Relaxed crystal structures

Si2(CN2)N2 (Cmc21), relaxed in r2SCAN+rVV10:
{"group": "Cmc2_1", "cell": {"a": 13.954, "b": 5.443, "c": 4.833}, "sites": [["Si", "8b", 0.202, 0.1541, 0.2815], ["N", "8b", 0.2268, 0.1252, 0.6284], ["N", "8b", 0.0862, 0.2299, 0.2224], ["C", "4a", 0, 0.2227, 0.2291]]}

Si2(CN2)N2 (P21), relaxed in r2SCAN+rVV10:
{"group": "P2_1", "cell": {"a": 6.975, "b": 4.832, "c": 5.446, "beta": 104.17}, "sites": [["Si", "2a", 0.9022, 0.2807, 0.0657], ["Si", "2a", 0.8999, 0.7815, 0.3732], ["N", "2a", 0.9517, 0.628, 0.1099], ["N", "2a", 0.9541, 0.1279, 0.3605], ["N", "2a", 0.6616, 0.2174, 0.9234], ["N", "2a", 0.6584, 0.726, 0.3734], ["C", "2a", 0.5019, 0.2279, 0.7772]]}

Si2(CN2)N2 (Cmc21), relaxed in r2SCAN:
{"group": "Cmc2_1", "cell": {"a": 13.962, "b": 5.472, "c": 4.851}, "sites": [["Si", "8b", 0.2026, 0.1529, 0.2815], ["N", "8b", 0.2282, 0.1243, 0.6272], ["N", "8b", 0.0861, 0.2241, 0.2265], ["C", "4a", 0, 0.2173, 0.2327]]}

Ba3Si4C2 (I4/mcm), relaxed in r2SCAN+rVV10:
{"group": "I4/mcm", "cell": {"a": 8.428, "c": 13.5}, "sites": [["Ba", "4a", 0, 0, 0.25], ["Ba", "8h", 0.1828, 0.6828, 0], ["Si", "16l", 0.1025, 0.6025, 0.3109], ["C", "8f", 0, 0, 0.0463]]}

Si5O9(C2O4) (C2), relaxed in r2SCAN+rVV10:
{"group": "C2", "cell": {"a": 7.183, "b": 12.518, "c": 9.921, "beta": 102.99}, "sites": [["Si", "4c", 0.0617, 0, 0.1878], ["Si", "2a", 0, 0.1967, 0], ["Si", "4c", 0.2984, 0.9013, 0.0114], ["O", "4c", 0.0555, 0.122, 0.1358], ["O", "4c", 0.2428, 0.9388, 0.1534], ["O", "4c", 0.8683, 0.9377, 0.1181], ["O", "2a", 0, 0.454, 0], ["O", "4c", 0.1789, 0.2726, -0.0096], ["O", "4c", 0.0959, -0.0019, 0.3582], ["O", "4c", 0.8131, 0.0742, 0.3645], ["C", "4c", 0.9644, 0.0376, 0.4215]]}

Si2(CN2)N2 (P63/m), relaxed in r2SCAN+rVV10:
{"group": "P6_3/m", "cell": {"a": 7.594, "c": 9.408}, "sites": [["Si", "12i", 0.4492, 0.1017, 0.0703], ["N", "12i", 0.6824, 0.1255, 0.022], ["N", "6h", 0.3868, 0.0737, 0.25], ["N", "6h", 0.1565, 0.1963, 0.25], ["C", "6h", 0.1851, 0.0367, 0.25]]}

Si2(CN2)N2 (Cc), relaxed in r2SCAN+rVV10:
{"group": "Cc", "cell": {"a": 13.663, "b": 5.434, "c": 4.835, "beta": 98.76}, "sites": [["Si", "4a", 0.1996, 0.1549, 0.0341], ["Si", "4a", 0.799, 0.1547, 0.0766], ["N", "4a", 0.2254, 0.1247, 0.392], ["N", "4a", 0.7736, 0.1252, 0.4124], ["N", "4a", 0.079, 0.2307, 0.9231], ["N", "4a", 0.9195, 0.2321, 0.0803], ["C", "4a", -0.0008, 0.2259, 0.0041]]}
